Relaxed structures from a DFT study of Al(N(CH3)2)Cl adsorbed on Al-terminated RuAl(100)

They can include metastable forms and reference structures, such as a clean host or a free molecule. Learned potentials proposed many of the starting structures, and made any amorphous part.

A slab (Al49C2ClH6NRu36), relaxed in rev-vdW-DF2 with the first 48 atoms held:
95
Lattice="10.7907 0 0 -4.1503 9.9606 0 0 0 25" pbc="T T F"
Al 0 0 6
Al 4.15 0.83 6
Al 8.3 1.66 6
Al 1.66 2.49 6
Al 5.81 3.32 6
Al -0.83 4.15 6
Al 3.32 4.98 6
Al 7.471 5.81 6
Al 0.83 6.64 6
Al 4.98 7.471 6
Al -1.66 8.3 6
Al 2.49 9.131 6
Ru 2.075 0.415 7.496
Ru 6.225 1.245 7.496
Ru -0.415 2.075 7.496
Ru 3.735 2.905 7.496
Ru 7.886 3.735 7.496
Ru 1.245 4.565 7.496
Ru 5.395 5.395 7.496
Ru -1.245 6.225 7.496
Ru 2.905 7.056 7.496
Ru 7.055 7.886 7.496
Ru 0.415 8.716 7.496
Ru 4.565 9.546 7.496
Al 0 0 8.993
Al 4.15 0.83 8.993
Al 8.3 1.66 8.993
Al 1.66 2.49 8.993
Al 5.81 3.32 8.993
Al -0.83 4.15 8.993
Al 3.32 4.98 8.993
Al 7.471 5.81 8.993
Al 0.83 6.64 8.993
Al 4.98 7.471 8.993
Al -1.66 8.3 8.993
Al 2.49 9.131 8.993
Ru 2.075 0.415 10.489
Ru 6.225 1.245 10.489
Ru -0.415 2.075 10.489
Ru 3.735 2.905 10.489
Ru 7.886 3.735 10.489
Ru 1.245 4.565 10.489
Ru 5.395 5.395 10.489
Ru -1.245 6.225 10.489
Ru 2.905 7.056 10.489
Ru 7.055 7.886 10.489
Ru 0.415 8.716 10.489
Ru 4.565 9.546 10.489
Al 4.123 0.815 11.998
Al 8.297 1.652 11.967
Al 1.662 2.454 11.978
Al 5.819 3.317 11.956
Al -0.831 4.149 11.96
Al 3.318 4.988 11.952
Al 7.469 5.826 11.968
Al 0.824 6.658 11.967
Al 4.992 7.479 11.971
Al -1.665 8.316 12.007
Al 2.485 9.133 11.973
Al -4.128 9.96 11.998
Ru 6.211 1.249 13.53
Ru -0.411 2.071 13.51
Ru 3.74 2.905 13.471
Ru 7.882 3.732 13.511
Ru 1.25 4.566 13.497
Ru 5.388 5.392 13.502
Ru -1.244 6.215 13.523
Ru 2.911 7.053 13.52
Ru 0.396 8.736 13.55
Ru 4.571 9.551 13.534
Ru 7.064 7.904 13.564
Ru 2.064 0.377 13.694
Al 8.3 1.668 14.777
Al 1.68 2.533 14.787
Al 5.795 3.329 14.785
Al -0.826 4.138 14.777
Al 3.325 4.96 14.779
Al 7.458 5.803 14.763
Al 0.837 6.643 14.759
Al 4.989 7.468 14.785
Al 2.485 9.131 14.78
Al 10.734 0.02 14.93
Al 4.192 0.905 14.941
Al -1.637 8.177 14.971
Al 2.374 0.343 16.716
N -1.596 8.325 16.974
H 7.171 7.705 17.202
H 0.49 8.659 17.231
Cl 0.101 0.442 17.342
H -0.026 6.955 17.445
H -2.396 6.463 17.609
C -0.307 8.015 17.624
C -2.638 7.543 17.664
H -2.704 7.824 18.73
H -0.375 8.167 18.716

A slab (Al49C2ClH6NRu36), relaxed in rev-vdW-DF2 with the first 48 atoms held:
95
Lattice="10.7907 0 0 -4.1503 9.9606 0 0 0 25" pbc="T T F"
Al 0 0 6
Al 4.15 0.83 6
Al 8.3 1.66 6
Al 1.66 2.49 6
Al 5.81 3.32 6
Al -0.83 4.15 6
Al 3.32 4.98 6
Al 7.471 5.81 6
Al 0.83 6.64 6
Al 4.98 7.471 6
Al -1.66 8.3 6
Al 2.49 9.131 6
Ru 2.075 0.415 7.496
Ru 6.225 1.245 7.496
Ru -0.415 2.075 7.496
Ru 3.735 2.905 7.496
Ru 7.886 3.735 7.496
Ru 1.245 4.565 7.496
Ru 5.395 5.395 7.496
Ru -1.245 6.225 7.496
Ru 2.905 7.056 7.496
Ru 7.055 7.886 7.496
Ru 0.415 8.716 7.496
Ru 4.565 9.546 7.496
Al 0 0 8.993
Al 4.15 0.83 8.993
Al 8.3 1.66 8.993
Al 1.66 2.49 8.993
Al 5.81 3.32 8.993
Al -0.83 4.15 8.993
Al 3.32 4.98 8.993
Al 7.471 5.81 8.993
Al 0.83 6.64 8.993
Al 4.98 7.471 8.993
Al -1.66 8.3 8.993
Al 2.49 9.131 8.993
Ru 2.075 0.415 10.489
Ru 6.225 1.245 10.489
Ru -0.415 2.075 10.489
Ru 3.735 2.905 10.489
Ru 7.886 3.735 10.489
Ru 1.245 4.565 10.489
Ru 5.395 5.395 10.489
Ru -1.245 6.225 10.489
Ru 2.905 7.056 10.489
Ru 7.055 7.886 10.489
Ru 0.415 8.716 10.489
Ru 4.565 9.546 10.489
Al 4.135 0.827 11.946
Al -0.009 0.026 11.983
Al 8.325 1.668 11.992
Al 1.633 2.493 11.993
Al 5.834 3.328 11.952
Al -0.821 4.13 12.009
Al 3.309 4.981 11.958
Al 7.477 5.796 11.954
Al 0.825 6.637 11.96
Al 4.978 7.468 11.951
Al -1.657 8.301 11.953
Al 2.491 9.129 11.952
Ru 2.054 0.421 13.506
Ru 6.197 1.24 13.492
Ru 3.765 2.91 13.488
Ru 7.927 3.731 13.533
Ru 1.219 4.556 13.541
Ru 5.393 5.392 13.52
Ru -1.248 6.24 13.532
Ru 2.907 7.059 13.502
Ru 7.056 7.866 13.486
Ru 0.413 8.729 13.514
Ru 4.57 9.551 13.512
Ru -0.415 2.079 14.053
Al 4.127 0.823 14.777
Al 8.123 1.615 14.841
Al 1.843 2.525 14.843
Al 5.84 3.331 14.766
Al 3.308 4.988 14.764
Al 7.455 5.807 14.766
Al 0.845 6.663 14.765
Al 4.972 7.469 14.774
Al -1.657 8.312 14.774
Al 2.493 9.122 14.774
Al 6.669 9.786 14.834
Al -0.867 4.369 15.021
Al -0.433 2.175 16.462
N -0.79 3.988 17.038
H 7.912 3.667 17.275
H 1.263 4.484 17.276
C 8.739 4.187 17.78
C 0.3 4.65 17.781
H 8.488 5.264 17.831
H 0.123 5.742 17.834
Cl -0.206 0.874 18.169
H 8.826 3.801 18.81
H 0.366 4.258 18.811

A slab (Al49C2ClH6NRu36), relaxed in rev-vdW-DF2 with the first 48 atoms held:
95
Lattice="10.7907 0 0 -4.1503 9.9606 0 0 0 25" pbc="T T F"
Al 0 0 6
Al 4.15 0.83 6
Al 8.3 1.66 6
Al 1.66 2.49 6
Al 5.81 3.32 6
Al -0.83 4.15 6
Al 3.32 4.98 6
Al 7.471 5.81 6
Al 0.83 6.64 6
Al 4.98 7.471 6
Al -1.66 8.3 6
Al 2.49 9.131 6
Ru 2.075 0.415 7.496
Ru 6.225 1.245 7.496
Ru -0.415 2.075 7.496
Ru 3.735 2.905 7.496
Ru 7.886 3.735 7.496
Ru 1.245 4.565 7.496
Ru 5.395 5.395 7.496
Ru -1.245 6.225 7.496
Ru 2.905 7.056 7.496
Ru 7.055 7.886 7.496
Ru 0.415 8.716 7.496
Ru 4.565 9.546 7.496
Al 0 0 8.993
Al 4.15 0.83 8.993
Al 8.3 1.66 8.993
Al 1.66 2.49 8.993
Al 5.81 3.32 8.993
Al -0.83 4.15 8.993
Al 3.32 4.98 8.993
Al 7.471 5.81 8.993
Al 0.83 6.64 8.993
Al 4.98 7.471 8.993
Al -1.66 8.3 8.993
Al 2.49 9.131 8.993
Ru 2.075 0.415 10.489
Ru 6.225 1.245 10.489
Ru -0.415 2.075 10.489
Ru 3.735 2.905 10.489
Ru 7.886 3.735 10.489
Ru 1.245 4.565 10.489
Ru 5.395 5.395 10.489
Ru -1.245 6.225 10.489
Ru 2.905 7.056 10.489
Ru 7.055 7.886 10.489
Ru 0.415 8.716 10.489
Ru 4.565 9.546 10.489
Al 4.153 0.815 11.945
Al 8.306 1.649 11.958
Al 1.659 2.491 11.953
Al 5.809 3.346 11.952
Al -0.831 4.147 11.951
Al 3.318 5.006 11.992
Al 7.455 5.811 11.954
Al 0.858 6.642 11.983
Al 4.958 7.471 12.009
Al -1.661 8.304 11.953
Al 2.503 9.107 11.993
Al 6.639 9.955 11.96
Ru 2.089 0.418 13.514
Ru 6.219 1.275 13.487
Ru -0.412 2.078 13.502
Ru 3.742 2.877 13.492
Ru 7.884 3.732 13.52
Ru 1.249 4.573 13.513
Ru 5.376 5.432 13.533
Ru -1.262 6.218 13.485
Ru 7.07 7.889 13.531
Ru 0.429 8.7 13.505
Ru 4.568 9.518 13.542
Ru 2.91 7.057 14.055
Al 0.016 0.023 14.766
Al 4.153 0.806 14.777
Al 8.312 1.651 14.764
Al 1.652 2.489 14.774
Al 5.81 3.351 14.765
Al -0.828 4.143 14.774
Al 3.349 4.799 14.843
Al 7.474 5.795 14.766
Al 0.658 6.601 14.835
Al -1.65 8.308 14.774
Al 2.451 9.313 14.841
Al 5.198 7.519 15.022
Al 3.006 7.082 16.465
N 4.819 7.443 17.041
H 5.329 5.392 17.274
H 4.486 9.529 17.28
C 5.492 6.356 17.779
H 6.583 6.537 17.826
C 5.015 8.705 17.782
H 6.091 8.963 17.827
Cl 1.709 6.822 18.169
H 5.108 6.286 18.811
H 4.636 8.616 18.814

A slab (Al49C2ClH6NRu36), relaxed in rev-vdW-DF2 with the first 48 atoms held:
95
Lattice="10.7907 0 0 -4.1503 9.9606 0 0 0 25" pbc="T T F"
Al 0 0 6
Al 4.15 0.83 6
Al 8.3 1.66 6
Al 1.66 2.49 6
Al 5.81 3.32 6
Al -0.83 4.15 6
Al 3.32 4.98 6
Al 7.471 5.81 6
Al 0.83 6.64 6
Al 4.98 7.471 6
Al -1.66 8.3 6
Al 2.49 9.131 6
Ru 2.075 0.415 7.496
Ru 6.225 1.245 7.496
Ru -0.415 2.075 7.496
Ru 3.735 2.905 7.496
Ru 7.886 3.735 7.496
Ru 1.245 4.565 7.496
Ru 5.395 5.395 7.496
Ru -1.245 6.225 7.496
Ru 2.905 7.056 7.496
Ru 7.055 7.886 7.496
Ru 0.415 8.716 7.496
Ru 4.565 9.546 7.496
Al 0 0 8.993
Al 4.15 0.83 8.993
Al 8.3 1.66 8.993
Al 1.66 2.49 8.993
Al 5.81 3.32 8.993
Al -0.83 4.15 8.993
Al 3.32 4.98 8.993
Al 7.471 5.81 8.993
Al 0.83 6.64 8.993
Al 4.98 7.471 8.993
Al -1.66 8.3 8.993
Al 2.49 9.131 8.993
Ru 2.075 0.415 10.489
Ru 6.225 1.245 10.489
Ru -0.415 2.075 10.489
Ru 3.735 2.905 10.489
Ru 7.886 3.735 10.489
Ru 1.245 4.565 10.489
Ru 5.395 5.395 10.489
Ru -1.245 6.225 10.489
Ru 2.905 7.056 10.489
Ru 7.055 7.886 10.489
Ru 0.415 8.716 10.489
Ru 4.565 9.546 10.489
Al 0.012 0.009 11.971
Al 4.145 0.845 12.007
Al 8.296 1.662 11.973
Al 1.684 2.489 11.999
Al 5.783 3.305 11.999
Al -0.834 4.143 11.966
Al 3.322 4.945 11.978
Al 7.479 5.807 11.956
Al 0.829 6.639 11.959
Al 4.978 7.478 11.952
Al -1.662 8.316 11.968
Al 2.484 9.148 11.966
Ru 6.206 1.266 13.548
Ru -0.409 2.08 13.533
Ru 7.871 3.739 13.53
Ru 1.249 4.561 13.51
Ru 5.4 5.395 13.471
Ru -1.249 6.222 13.511
Ru 2.91 7.057 13.497
Ru 7.049 7.882 13.503
Ru 0.416 8.705 13.523
Ru 4.571 9.543 13.52
Ru 2.083 0.433 13.564
Ru 3.725 2.867 13.699
Al 8.295 1.66 14.779
Al -0.831 4.158 14.776
Al 3.34 5.024 14.786
Al 7.456 5.819 14.785
Al 0.834 6.628 14.777
Al 4.985 7.45 14.779
Al -1.672 8.293 14.765
Al 2.498 9.134 14.758
Al -4.142 9.959 14.785
Al 1.601 2.509 14.928
Al 5.855 3.396 14.945
Al 4.175 0.704 14.97
Al 4.029 2.832 16.705
N 4.218 0.859 16.974
H 2.195 0.24 17.209
H 6.302 1.196 17.223
Cl 1.765 2.939 17.347
H 1.64 9.451 17.443
C 5.508 0.551 17.62
H -0.732 8.957 17.61
C 3.177 0.077 17.667
H 3.114 0.355 18.734
H 5.444 0.706 18.712

A slab (Al49C2ClH6NRu36), relaxed in rev-vdW-DF2 with the first 48 atoms held:
95
Lattice="10.7907 0 0 -4.1503 9.9606 0 0 0 25" pbc="T T F"
Al 0 0 6
Al 4.15 0.83 6
Al 8.3 1.66 6
Al 1.66 2.49 6
Al 5.81 3.32 6
Al -0.83 4.15 6
Al 3.32 4.98 6
Al 7.471 5.81 6
Al 0.83 6.64 6
Al 4.98 7.471 6
Al -1.66 8.3 6
Al 2.49 9.131 6
Ru 2.075 0.415 7.496
Ru 6.225 1.245 7.496
Ru -0.415 2.075 7.496
Ru 3.735 2.905 7.496
Ru 7.886 3.735 7.496
Ru 1.245 4.565 7.496
Ru 5.395 5.395 7.496
Ru -1.245 6.225 7.496
Ru 2.905 7.056 7.496
Ru 7.055 7.886 7.496
Ru 0.415 8.716 7.496
Ru 4.565 9.546 7.496
Al 0 0 8.993
Al 4.15 0.83 8.993
Al 8.3 1.66 8.993
Al 1.66 2.49 8.993
Al 5.81 3.32 8.993
Al -0.83 4.15 8.993
Al 3.32 4.98 8.993
Al 7.471 5.81 8.993
Al 0.83 6.64 8.993
Al 4.98 7.471 8.993
Al -1.66 8.3 8.993
Al 2.49 9.131 8.993
Ru 2.075 0.415 10.489
Ru 6.225 1.245 10.489
Ru -0.415 2.075 10.489
Ru 3.735 2.905 10.489
Ru 7.886 3.735 10.489
Ru 1.245 4.565 10.489
Ru 5.395 5.395 10.489
Ru -1.245 6.225 10.489
Ru 2.905 7.056 10.489
Ru 7.055 7.886 10.489
Ru 0.415 8.716 10.489
Ru 4.565 9.546 10.489
Al 1.675 2.494 11.946
Al 4.177 0.827 11.993
Al 8.276 1.652 11.992
Al 5.819 3.293 11.983
Al -0.831 4.151 11.952
Al 3.317 4.98 11.953
Al 7.472 5.813 11.951
Al 0.835 6.644 11.96
Al 4.973 7.485 11.954
Al -1.648 8.3 11.958
Al 2.481 9.151 12.009
Al 6.616 9.952 11.952
Ru 2.045 0.409 13.488
Ru -0.386 2.08 13.492
Ru 3.756 2.898 13.506
Ru 7.88 3.729 13.512
Ru 1.248 4.552 13.514
Ru 5.395 5.414 13.485
Ru -1.247 6.222 13.502
Ru 2.908 7.041 13.531
Ru 7.057 7.888 13.52
Ru 0.442 8.724 13.542
Ru 4.524 9.55 13.533
Ru 6.225 1.24 14.055
Al 3.966 0.795 14.843
Al 8.478 1.705 14.841
Al 1.683 2.497 14.777
Al 5.782 3.494 14.835
Al -0.832 4.158 14.774
Al 3.317 4.969 14.774
Al 7.479 5.811 14.774
Al 0.815 6.617 14.765
Al 4.996 7.473 14.766
Al -1.647 8.293 14.764
Al 6.611 9.949 14.765
Al 2.529 8.912 15.024
Al 6.236 1.143 16.464
N 2.454 9.293 17.043
H 0.407 8.773 17.276
H 4.537 9.641 17.277
H 1.559 7.532 17.846
H 3.984 8.037 17.836
C 1.369 8.621 17.786
C 3.717 9.11 17.784
Cl 5.978 2.442 18.166
H 1.294 9.018 18.814
H 3.627 9.495 18.814
